Relaxed structures from a DFT study of the aqueous cleavage of the Si-N bond of Si(NH2)3-N(SiH3)2 (a cluster model of silicon nitride) by water (helped by NH4⁺); 3 further explicit waters

They can include metastable forms and fragments. Learned potentials proposed many of the starting structures.

The reactants' complex (24 H, 5 N, 4 O and 3 Si atoms, charge +1, singlet), relaxed in B3LYP-D4 in a continuum of water:
36
pbc="F F F"
N -0.692 -1.057 -0.145
Si -0.662 0.613 -0.569
N 0.993 1.052 -0.85
N -1.172 1.623 0.74
N -1.692 0.798 -1.958
Si -1.35 -0.035 -3.451
Si -3.098 1.827 -1.877
O 0.379 -2.073 2.778
N 0.518 0.741 3
O 1.509 -2.49 -1.208
O 2.671 -2.129 1.305
O 2.77 0.654 1.268
H -1.559 -1.554 -0.349
H -0.381 -1.318 0.793
H 1.461 0.52 -1.586
H 1.147 2.044 -1.045
H -2.112 1.487 1.112
H -0.981 2.625 0.681
H -2.344 -1.106 -3.722
H -0.005 -0.648 -3.351
H -1.374 0.908 -4.598
H -3.812 1.693 -3.172
H -4.014 1.422 -0.782
H -2.737 3.252 -1.677
H 1.238 -2.188 2.292
H 0.418 -2.682 3.531
H 0.377 -0.291 3.089
H -0.157 1.12 2.293
H 1.474 0.894 2.629
H 0.396 1.205 3.905
H 1.235 -3.396 -1.416
H 0.674 -2.021 -0.943
H 2.823 -1.156 1.293
H 2.329 -2.329 0.402
H 3.572 1.17 1.097
H 2.161 0.824 0.491

The products' complex (24 H, 5 N, 4 O and 3 Si atoms, charge +1, singlet), relaxed in B3LYP-D4 in a continuum of water:
36
pbc="F F F"
N -1.815 0.226 -1.733
Si -0.202 -0.893 -1.66
N -0.258 -1.108 -3.354
N 1.37 -2.056 -1.546
N 0.148 0.011 2.023
Si -0.16 -1.596 2.616
Si 0.842 1.307 2.951
O 0.681 0.308 -0.931
N -0.095 2.845 -0.72
O -2.41 1.02 1.02
O 3.222 0.362 0.098
O -0.931 -1.961 -0.596
H 0.347 1.277 -0.881
H -1.69 1.062 -2.313
H 0.395 0.053 1.023
H -0.941 -0.665 -3.961
H 1.678 -2.166 -0.575
H 1.19 -3 -1.902
H 0.015 -1.55 4.09
H 0.787 -2.586 2.048
H -1.545 -2.039 2.325
H 2.26 1.069 3.336
H 0.78 2.551 2.149
H 0.056 1.47 4.199
H -2.618 -0.274 -2.127
H 2.173 -1.688 -2.067
H 0.646 3.373 -0.254
H -1.822 -1.767 -0.276
H -2.098 0.553 -0.79
H -0.293 3.328 -1.6
H -3.134 0.517 1.421
H -1.594 0.675 1.452
H 2.312 0.318 -0.279
H 3.209 -0.266 0.835
H 0.424 -1.642 -3.884
H -0.93 2.934 -0.137

An intermediate (24 H, 5 N, 4 O and 3 Si atoms, charge +1, singlet), relaxed in B3LYP-D4 in a continuum of water:
36
pbc="F F F"
N 0.832 -0.852 -1.902
Si -0.313 -0.601 -0.309
N -1.392 0.704 -1.427
N -1.522 -0.285 1.202
N 0.682 -1.787 0.641
Si 0.183 -3.437 0.705
Si 2.066 -1.184 1.475
O -1.339 -1.854 -0.933
N 2.154 2.164 -1.566
O -2.86 2.355 0.644
O -0.331 2.893 1.528
O 0.607 0.759 0.212
H -3.571 2.615 1.246
H 1.824 -0.753 -1.67
H -2.075 1.238 -0.874
H -1.913 0.248 -2.181
H -0.969 -0.071 2.036
H -2.183 0.499 1.091
H 0.255 -4.156 -0.595
H -1.183 -3.634 1.262
H 1.102 -4.171 1.623
H 2.773 -2.335 2.105
H 3.068 -0.536 0.585
H 1.759 -0.243 2.586
H 0.658 -0.228 -2.695
H -2.073 -1.118 1.427
H 0.041 2.076 1.091
H 1.177 1.243 -0.458
H 0.709 -1.805 -2.255
H 2.387 3.074 -1.163
H -2.02 2.677 1.057
H 1.693 2.352 -2.459
H -0.181 2.767 2.476
H -2.294 -1.733 -0.856
H -0.792 1.41 -1.864
H 3.043 1.708 -1.787

An intermediate (24 H, 5 N, 4 O and 3 Si atoms, charge +1, singlet), relaxed in B3LYP-D4 in a continuum of water:
36
pbc="F F F"
N 2.379 -0.935 1.286
Si 0.637 -0.66 0.171
N 0.647 0.962 0.815
N 0.067 -2.075 0.961
N 1.593 -0.942 -1.299
Si 2.314 0.413 -2.092
Si 1.717 -2.571 -1.867
O -0.921 -0.345 -0.613
N -2.881 0.486 1.213
O -1.587 1.938 -1.919
O -3.2 3.04 -0.009
O -0.861 0.924 3.213
H 3.118 -0.28 1.016
H 2.238 -0.82 2.295
H 1.516 1.395 1.12
H 0.072 1.657 0.342
H -1.212 -1.054 -1.204
H -0.884 -2.407 0.836
H 1.31 1.442 -2.472
H 3.311 1.091 -1.217
H 3.008 -0.039 -3.322
H 2.506 -2.589 -3.124
H 0.385 -3.169 -2.148
H 2.398 -3.455 -0.883
H 2.77 -1.871 1.149
H 0.604 -2.671 1.581
H -2.331 0.605 2.089
H -3.698 -0.107 1.38
H -3.173 1.421 0.857
H -1.289 1.101 -1.475
H -2.247 0.054 0.499
H -0.768 2.393 -2.168
H -2.624 2.738 -0.757
H -4.043 3.283 -0.42
H -0.622 0.143 3.735
H -0.248 0.907 2.428

An intermediate (24 H, 5 N, 4 O and 3 Si atoms, charge +1, singlet), relaxed in B3LYP-D4 in a continuum of water:
36
pbc="F F F"
N 0.95 1.511 -1.392
Si -0.305 0.197 -0.542
N -1.497 1.441 -0.517
N -1.556 -0.98 0.415
N -0.207 -0.876 -1.93
Si -1.335 -0.646 -3.229
Si 1.003 -2.123 -1.92
O 0.808 -0.128 0.629
N 3.253 0.891 0.834
O 0.638 -1.214 3.11
O -1.22 2.527 2.237
O -1.807 -0.011 3.269
H 3.703 0.454 1.642
H 0.569 1.908 -2.256
H -2.478 1.229 -0.351
H -1.412 2.286 -1.077
H -2.427 -1.138 -0.1
H -1.143 -1.904 0.566
H -1.208 0.714 -3.817
H -1.077 -1.651 -4.286
H -2.738 -0.794 -2.758
H 2.368 -1.546 -1.8
H 0.811 -3.056 -0.779
H 0.919 -2.892 -3.184
H 1.839 1.074 -1.652
H -1.816 -0.627 1.349
H 3.861 0.715 0.03
H -0.957 -0.506 3.377
H 1.182 2.305 -0.785
H 1.743 0.296 0.655
H 0.608 -2.18 3.043
H 0.722 -0.891 2.177
H 3.271 1.9 1
H -1.434 1.695 2.711
H -1.276 2.262 1.294
H -2.352 -0.238 4.037

An intermediate (24 H, 5 N, 4 O and 3 Si atoms, charge +1, singlet), relaxed in B3LYP-D4 in a continuum of water:
36
pbc="F F F"
N -0.256 -0.347 1.587
Si -0.121 0.369 -0.24
N 0.152 0.977 -2.094
N 0.901 1.711 0.352
N -1.673 1.295 -0.069
Si -1.544 2.878 0.614
Si -3.155 0.6 -0.608
O 1.471 -0.732 -0.497
N 3.844 0.058 0.351
O -1.421 -3.366 0.488
O 1.326 -3.289 0.356
O -0.976 -1.047 -0.812
H 1.41 -1.698 -0.258
H -0.24 0.398 2.289
H -0.592 0.648 -2.717
H 1.038 0.657 -2.495
H 1.44 1.553 1.201
H 1.525 2.161 -0.316
H -0.822 3.886 -0.208
H -1.04 2.932 2.012
H -2.941 3.412 0.707
H -3.166 0.252 -2.056
H -4.251 1.593 -0.427
H -3.576 -0.609 0.151
H 0.492 -1.002 1.833
H 1.637 -3.976 -0.252
H 4.567 -0.646 0.178
H -0.617 -1.464 -1.607
H -1.139 -0.847 1.721
H 4.15 0.915 -0.115
H -1.376 -2.472 0.057
H -1.79 -3.208 1.37
H 0.355 -3.448 0.456
H 2.389 -0.393 -0.151
H 0.146 1.999 -2.16
H 3.855 0.251 1.356

An intermediate (24 H, 5 N, 4 O and 3 Si atoms, charge +1, singlet), relaxed in B3LYP-D4 in a continuum of water:
36
pbc="F F F"
N -0.387 1.698 1.221
Si -0.861 0.228 0.01
N -2.028 1.508 -0.948
N 0.64 0.886 -1.066
N 0.391 -0.97 0.92
Si 0.648 -2.464 -0.06
Si -0.004 -1.334 2.633
O -2.123 -0.132 1.119
N -0.842 -0.632 -3.803
O 2.718 0.24 0.597
O 2.153 1.607 2.691
O -1.25 -0.985 -1.106
H 0.056 -0.985 -4.141
H 0.508 1.614 1.744
H -2.243 2.382 -0.455
H -2.929 1.042 -1.095
H 0.678 0.431 -1.982
H 1.562 0.694 -0.592
H -0.528 -3.351 -0.06
H 1.727 -3.18 0.677
H 1.176 -2.135 -1.396
H -1.064 -2.362 2.686
H 1.231 -1.892 3.235
H -0.381 -0.113 3.364
H -1.119 1.803 1.929
H 0.615 1.893 -1.255
H 2.516 1.082 1.895
H -1.093 -0.841 -2.085
H -0.323 2.605 0.748
H 1.392 -0.515 0.897
H 3.462 -0.374 0.524
H -0.923 0.331 -4.14
H 2.558 2.484 2.631
H -2.673 -0.872 0.828
H -1.695 1.778 -1.879
H -1.565 -1.17 -4.288

An intermediate (24 H, 5 N, 4 O and 3 Si atoms, charge +1, singlet), relaxed in B3LYP-D4 in a continuum of water:
36
pbc="F F F"
N -0.004 1.476 0.395
Si -0.437 -0.049 -0.835
N -1.583 1.193 -1.886
N 1.069 0.428 -1.723
N 0.63 -1.29 0.381
Si 1.161 -2.775 -0.491
Si -0.259 -1.601 1.923
O -1.782 -0.448 0.158
N -3.322 1.597 1.242
O 3.543 0.407 -0.579
O 2.48 0.812 1.884
O -0.732 -1.347 -1.939
H -4.285 1.254 1.262
H 0.841 1.31 0.969
H -1.676 2.146 -1.52
H -2.534 0.817 -1.946
H 1.161 -0.075 -2.606
H 2.63 0.352 -1.021
H 0.017 -3.692 -0.645
H 2.155 -3.423 0.405
H 1.832 -2.436 -1.756
H -1.337 -2.586 1.729
H 0.761 -2.247 2.796
H -0.661 -0.352 2.59
H -0.762 1.69 1.048
H 1.113 1.42 -1.964
H 3.019 0.723 1.057
H -1.541 -1.832 -1.729
H 0.186 2.344 -0.115
H 1.499 -0.81 0.649
H 3.946 -0.465 -0.701
H -3.335 2.46 0.693
H 2.864 1.556 2.369
H -2.322 0.29 0.553
H -1.243 1.285 -2.848
H -3.092 1.865 2.202

An intermediate (24 H, 5 N, 4 O and 3 Si atoms, charge +1, singlet), relaxed in B3LYP-D4 in a continuum of water:
36
pbc="F F F"
N -2.135 0.984 -0.098
Si -0.586 0.058 0.676
N -1.188 0.299 2.266
N -0.992 -1.368 -0.262
N 1.081 -0.881 1.409
Si 2.322 0.35 1.867
Si 0.852 -2.196 2.607
O 0.489 1.094 -0.023
N -0.14 3.293 -1.431
O 2.369 -1.824 -1.008
O 0.24 -1.008 -2.693
O -1.685 1.025 -3.029
H -3.031 0.548 0.145
H -2.082 1.01 -1.133
H -0.631 0.231 3.111
H -2.033 0.836 2.443
H -1.98 -1.498 -0.478
H -0.63 -2.27 0.041
H 1.684 1.506 2.519
H 3.155 0.705 0.707
H 3.184 -0.322 2.877
H 2.068 -3.04 2.619
H 0.653 -1.564 3.928
H -0.324 -2.999 2.215
H -2.197 1.958 0.216
H 0.218 1.935 -0.523
H -0.694 4.014 -0.963
H -0.684 2.969 -2.235
H 0.695 3.754 -1.797
H -2.395 0.668 -3.584
H 1.73 -1.562 -1.709
H 2.418 -2.79 -1.067
H -0.255 -1.191 -1.836
H 0.014 -1.743 -3.284
H 1.481 -1.312 0.542
H -0.988 0.33 -3.035
